Relaxed structures from a DFT study of N on O's site in HfSiO4 (I41/amd)

They can include metastable forms, forms that only their symmetry keeps from distorting, and reference structures, such as a clean host or a free molecule. Many lattices were held, and may come from another functional. Learned potentials proposed many of the starting structures, and made any amorphous part.

A supercell with the defect (30 Hf, 1 N, 119 O and 30 Si atoms, charge +3, net moment 2 μB), relaxed in HSE06:
180
Lattice="9.8718 3.2906 8.9562 3.2906 -9.8718 -8.9562 -3.2906 9.8718 -8.9562" pbc="T T T"
O -0.019 0.429 -16.759
Si 0 1.643 -15.677
O 1.162 -1.655 -15.254
O 1.215 1.641 -14.598
Hf 3.281 1.628 -14.199
O 3.241 -0.435 -13.775
O 0.006 3.714 -13.101
Si 3.304 -1.642 -12.69
Hf 0.014 1.641 -12.686
O 2.058 -4.921 -12.256
O 2.09 1.635 -12.289
O 4.524 1.614 -12.295
O 4.565 -1.597 -11.655
O 2.103 -1.671 -11.593
Si 3.281 -4.942 -11.188
Si 3.305 1.597 -11.219
Hf -0.019 4.93 -11.206
O 6.58 0.412 -10.912
O 0.01 0.438 -10.779
O 0.022 2.869 -10.78
O 6.561 2.865 -10.801
O 3.273 -6.147 -10.098
O 3.316 -3.723 -10.112
O 3.289 0.408 -10.116
O 3.306 2.819 -10.133
Hf 3.292 4.841 -9.854
Si 6.562 1.603 -9.763
Hf 3.285 -8.229 -9.695
Hf 3.273 -1.658 -9.699
Si 0.014 1.654 -9.7
O 1.21 -1.653 -9.284
O 5.378 -1.66 -9.292
O -1.184 4.936 -9.29
O 1.265 5 -9.288
O 5.323 4.996 -9.278
O 5.35 1.611 -8.672
O 7.764 1.6 -8.665
O 5.381 -4.96 -8.609
O 1.237 1.67 -8.627
O -1.26 8.222 -8.627
Hf 3.321 -4.944 -8.227
Si 6.582 -1.65 -8.187
Hf 3.293 1.618 -8.215
Si 0.036 4.953 -8.213
Si 6.554 4.956 -8.202
O 3.306 3.946 -7.875
O 3.288 -7.013 -7.799
O 3.293 -2.86 -7.805
O 3.297 -0.427 -7.8
O 6.589 -2.866 -7.123
O 6.567 -0.431 -7.124
O 0.036 3.744 -7.125
O 6.566 3.725 -7.143
O 0.023 6.168 -7.131
O 6.545 6.162 -7.101
O 3.531 6.55 -7.002
Hf 6.605 -4.946 -6.719
Si 3.302 -1.65 -6.722
Hf 6.571 1.645 -6.736
Hf 0.008 1.665 -6.718
Hf -0.117 8.236 -6.727
Si 3.364 4.893 -6.601
O 2.124 -4.947 -6.314
O 4.531 -4.944 -6.311
O 8.624 1.644 -6.312
O 2.093 1.686 -6.327
O 4.493 1.691 -6.331
O 1.96 8.313 -6.34
O 4.51 -1.656 -5.639
O 2.086 -1.649 -5.644
O 8.655 -1.622 -5.618
O 8.661 4.94 -5.636
O 2.091 4.974 -5.609
Si 3.041 7.401 -5.641
O 4.296 8.648 -5.633
O 4.535 4.741 -5.523
Si 3.339 -4.947 -5.219
Hf 6.578 -1.65 -5.224
Si 3.292 1.629 -5.229
Si 9.825 1.648 -5.213
Hf -0.032 4.933 -5.214
Hf 6.617 4.913 -5.199
O 6.606 -6.17 -4.835
O 6.587 -3.73 -4.829
O 6.558 0.422 -4.805
O 0.013 0.455 -4.815
O 0.001 2.874 -4.807
O 6.601 2.853 -4.815
O 0.028 7.011 -4.814
O 6.525 7.04 -4.84
N 3.921 9.408 -4.656
O 3.305 0.408 -4.166
O 3.293 -3.735 -4.147
O 9.883 -3.681 -4.11
O 9.844 0.443 -4.118
O 3.253 2.815 -4.115
O 9.853 2.862 -4.136
O 3.177 6.925 -4.14
Si 6.59 -4.951 -3.776
Hf 3.278 -1.662 -3.747
Hf 9.855 -1.616 -3.695
Si 6.579 1.641 -3.735
Si 0 1.661 -3.724
Si 6.57 8.232 -3.723
Hf 3.295 4.821 -3.638
O 5.347 -1.709 -3.304
O 7.778 -1.686 -3.303
O 1.203 -1.627 -3.33
O 1.207 4.905 -3.307
O 5.372 4.965 -3.281
O 7.802 4.972 -3.32
O 5.376 -4.962 -2.686
O 7.797 -4.95 -2.678
O 5.364 1.668 -2.652
O 5.319 8.229 -2.68
O 1.206 1.644 -2.637
O 7.785 1.654 -2.64
O 7.775 8.201 -2.639
Hf 9.888 -4.881 -2.209
Si 6.562 -1.696 -2.244
Hf 3.28 1.599 -2.234
Hf 9.87 1.655 -2.227
Si 6.599 4.976 -2.225
Hf 3.29 8.145 -2.135
O 3.239 -2.878 -1.844
O 9.805 -2.831 -1.762
O 3.256 -0.452 -1.848
O 9.8 -0.418 -1.77
O 3.308 3.687 -1.796
O 3.297 6.11 -1.799
O 6.549 -0.431 -1.196
O 6.606 3.757 -1.154
O 6.566 10.3 -1.18
O 6.574 -2.865 -1.07
O 6.592 6.179 -1.135
Si 3.22 -1.664 -0.774
Hf 6.582 1.724 -0.782
Si 9.798 -1.62 -0.672
Si 3.311 4.898 -0.712
Hf 6.604 8.243 -0.721
O 11.055 -4.916 -0.333
O 2.077 1.632 -0.336
O 4.514 1.608 -0.341
O 8.646 1.668 -0.32
O 4.496 8.223 -0.331
O 4.458 -1.65 0.282
O 8.678 4.949 0.346
O 11.058 -1.629 0.367
O 4.526 4.928 0.352
O 8.6 -1.612 0.482
Hf 6.458 -1.468 0.592
Si 3.295 1.635 0.737
Hf 6.53 11.522 0.731
Si 9.867 1.656 0.755
Hf 6.602 4.975 0.76
O 6.552 2.89 1.144
O 6.605 0.459 1.16
O 6.587 7.04 1.172
O 6.574 9.452 1.154
O 3.285 0.421 1.819
O 9.854 0.441 1.848
O 3.319 2.844 1.821
O 9.902 2.875 1.828
Si 6.585 1.697 2.229
Hf 10.026 -1.622 2.276
Si 6.576 8.253 2.255
O 5.384 4.973 2.665
O 7.808 4.976 2.66
O 5.4 1.62 3.34
O 7.812 1.75 3.295
O 7.793 8.257 3.332
Hf 9.903 1.686 3.73
Si 6.596 5.006 3.737
O 9.943 -0.422 4.149
O 6.588 3.784 4.821
Hf 6.593 1.805 5.197
O 8.649 1.66 5.611
O 8.651 4.952 6.311
Si 9.858 1.652 6.706
O 9.84 2.859 7.793

A supercell with the defect (30 Hf, 1 N, 119 O and 30 Si atoms, charge +3), relaxed in HSE06:
180
Lattice="9.8718 3.2906 8.9562 3.2906 -9.8718 -8.9562 -3.2906 9.8718 -8.9562" pbc="T T T"
O -0.017 0.429 -16.763
Si -0.011 1.644 -15.682
O 1.148 -1.671 -15.294
O 1.205 1.662 -14.604
Hf 3.263 1.669 -14.204
O 3.103 -0.411 -13.864
O 0.03 3.717 -13.097
Si 3.191 -1.599 -12.793
Hf 0.007 1.645 -12.691
O 2.075 -4.9 -12.251
O 2.089 1.632 -12.282
O 4.517 1.598 -12.304
O 2.235 -1.643 -11.524
Si 3.306 -4.897 -11.191
Si 3.308 1.615 -11.205
Hf 0.028 4.919 -11.199
O 6.585 0.376 -10.9
O 0.007 0.416 -10.785
O 0.014 2.846 -10.789
O 6.578 2.839 -10.805
O 3.299 -6.112 -10.108
O 3.361 -3.668 -10.114
O 3.334 0.383 -10.132
O 3.308 2.833 -10.122
Si 6.563 1.585 -9.762
Hf 3.289 -8.222 -9.709
Si 0.01 1.636 -9.706
Hf 3.307 4.917 -9.716
Hf 3.187 -1.638 -9.553
O 5.357 -1.659 -9.36
O 1.167 -1.658 -9.272
O -1.184 4.917 -9.295
O 5.368 4.941 -9.28
O 1.24 4.952 -9.291
O 5.357 1.598 -8.669
O 7.765 1.58 -8.663
O -1.262 8.221 -8.653
O 5.389 -4.975 -8.615
O 1.231 1.633 -8.633
Hf 3.343 -4.957 -8.225
Si 6.532 -1.659 -8.193
Hf 3.293 1.673 -8.213
Si 0.027 4.93 -8.21
Si 6.584 4.946 -8.2
O 3.286 -7.013 -7.81
O 3.272 -2.858 -7.765
O 3.269 -0.436 -7.773
O 3.282 3.767 -7.812
O 3.347 6.23 -7.748
O 6.538 -2.874 -7.134
O 6.53 -0.441 -7.138
O 0.027 3.724 -7.124
O 6.584 3.721 -7.136
O -0.02 6.148 -7.143
O 6.589 6.166 -7.116
Hf -0.134 8.225 -6.8
Hf 6.614 -4.943 -6.708
Si 3.285 -1.644 -6.677
Hf 0.009 1.65 -6.72
Hf 6.559 1.642 -6.739
Si 3.302 4.973 -6.713
O 2.149 -4.958 -6.315
O 4.545 -4.945 -6.313
O 8.618 1.635 -6.307
O 2.079 1.654 -6.318
O 4.496 1.655 -6.331
O 1.969 8.111 -6.28
O 2.07 -1.642 -5.614
O 4.503 -1.649 -5.621
O 8.653 -1.628 -5.635
O 4.51 4.908 -5.63
O 8.656 4.939 -5.636
O 2.084 4.994 -5.629
Si 3.359 -4.943 -5.213
Hf 6.58 -1.644 -5.22
Si 3.29 1.63 -5.239
Si 9.831 1.64 -5.227
Hf -0.014 4.915 -5.232
Hf 6.583 4.923 -5.223
O 6.612 -6.148 -4.81
O 6.602 -3.72 -4.809
O 6.569 0.433 -4.825
O 0.008 0.452 -4.809
O 0.004 2.874 -4.804
O 6.574 2.861 -4.819
O -0.055 7.018 -4.85
O 6.529 7.052 -4.848
Si 2.429 8.012 -4.767
N 3.58 9.431 -4.748
O 3.295 0.423 -4.154
O 3.284 2.838 -4.152
O 3.311 -3.73 -4.145
O 9.885 -3.681 -4.115
O 9.891 0.448 -4.114
O 9.887 2.849 -4.14
O 3.413 6.964 -4.107
Si 6.602 -4.932 -3.729
Hf 3.282 -1.653 -3.731
Hf 9.87 -1.629 -3.701
Si 6.574 1.645 -3.745
Si -0.002 1.661 -3.724
Hf 3.313 4.857 -3.728
Si 6.622 8.234 -3.729
O 1.533 8.366 -3.38
O 1.203 -1.626 -3.316
O 5.359 -1.65 -3.325
O 7.792 -1.628 -3.322
O 5.374 4.944 -3.317
O 1.225 4.982 -3.325
O 7.798 4.965 -3.329
O 5.369 1.646 -2.654
O 7.791 1.645 -2.656
O 5.376 8.281 -2.668
O 5.388 -4.944 -2.648
O 7.805 -4.931 -2.634
O 1.209 1.655 -2.643
O 7.81 8.183 -2.636
Si 6.573 -1.641 -2.26
Hf 9.876 -4.897 -2.203
Hf 3.284 1.619 -2.248
Hf 9.833 1.648 -2.234
Si 6.592 4.953 -2.239
Hf 3.451 8.119 -2.067
O 3.267 -2.875 -1.842
O 9.815 -2.831 -1.765
O 3.269 -0.442 -1.845
O 9.82 -0.414 -1.768
O 3.307 3.696 -1.836
O 3.306 6.113 -1.785
O 6.572 -2.845 -1.156
O 6.563 -0.438 -1.157
O 6.6 3.735 -1.166
O 6.566 6.166 -1.153
O 6.572 10.292 -1.17
Si 3.24 -1.658 -0.78
Hf 6.559 1.673 -0.768
Si 9.814 -1.624 -0.672
Si 3.314 4.877 -0.726
Hf 6.653 8.23 -0.709
O 11.081 -4.919 -0.335
O 4.503 1.625 -0.35
O 2.074 1.652 -0.343
O 8.626 1.654 -0.326
O 4.503 8.197 -0.291
O 4.451 -1.648 0.31
O 4.524 4.911 0.348
O 8.671 4.934 0.335
O 11.086 -1.614 0.357
O 8.632 -1.628 0.496
Hf 6.478 -1.641 0.639
Si 3.291 1.643 0.731
Hf 6.599 4.945 0.749
Hf 6.522 11.517 0.725
Si 9.822 1.647 0.769
O 6.532 2.851 1.125
O 6.586 9.436 1.148
O 6.6 0.387 1.208
O 6.603 7.022 1.163
O 3.289 0.422 1.796
O 3.314 2.847 1.83
O 9.881 2.866 1.831
O 9.849 0.436 1.857
Si 6.584 1.666 2.223
Hf 10.058 -1.631 2.266
Si 6.582 8.235 2.25
O 5.388 4.967 2.657
O 7.807 4.96 2.656
O 7.676 -0.728 3.333
O 5.385 1.584 3.332
O 7.793 1.83 3.302
O 7.791 8.236 3.336
Hf 9.881 1.686 3.74
Si 6.598 5 3.736
O 10 -0.425 4.15
O 6.569 3.789 4.829
Hf 6.596 1.798 5.191
O 8.651 1.621 5.61
O 8.654 4.954 6.311
Si 9.858 1.642 6.712
O 9.829 2.856 7.791
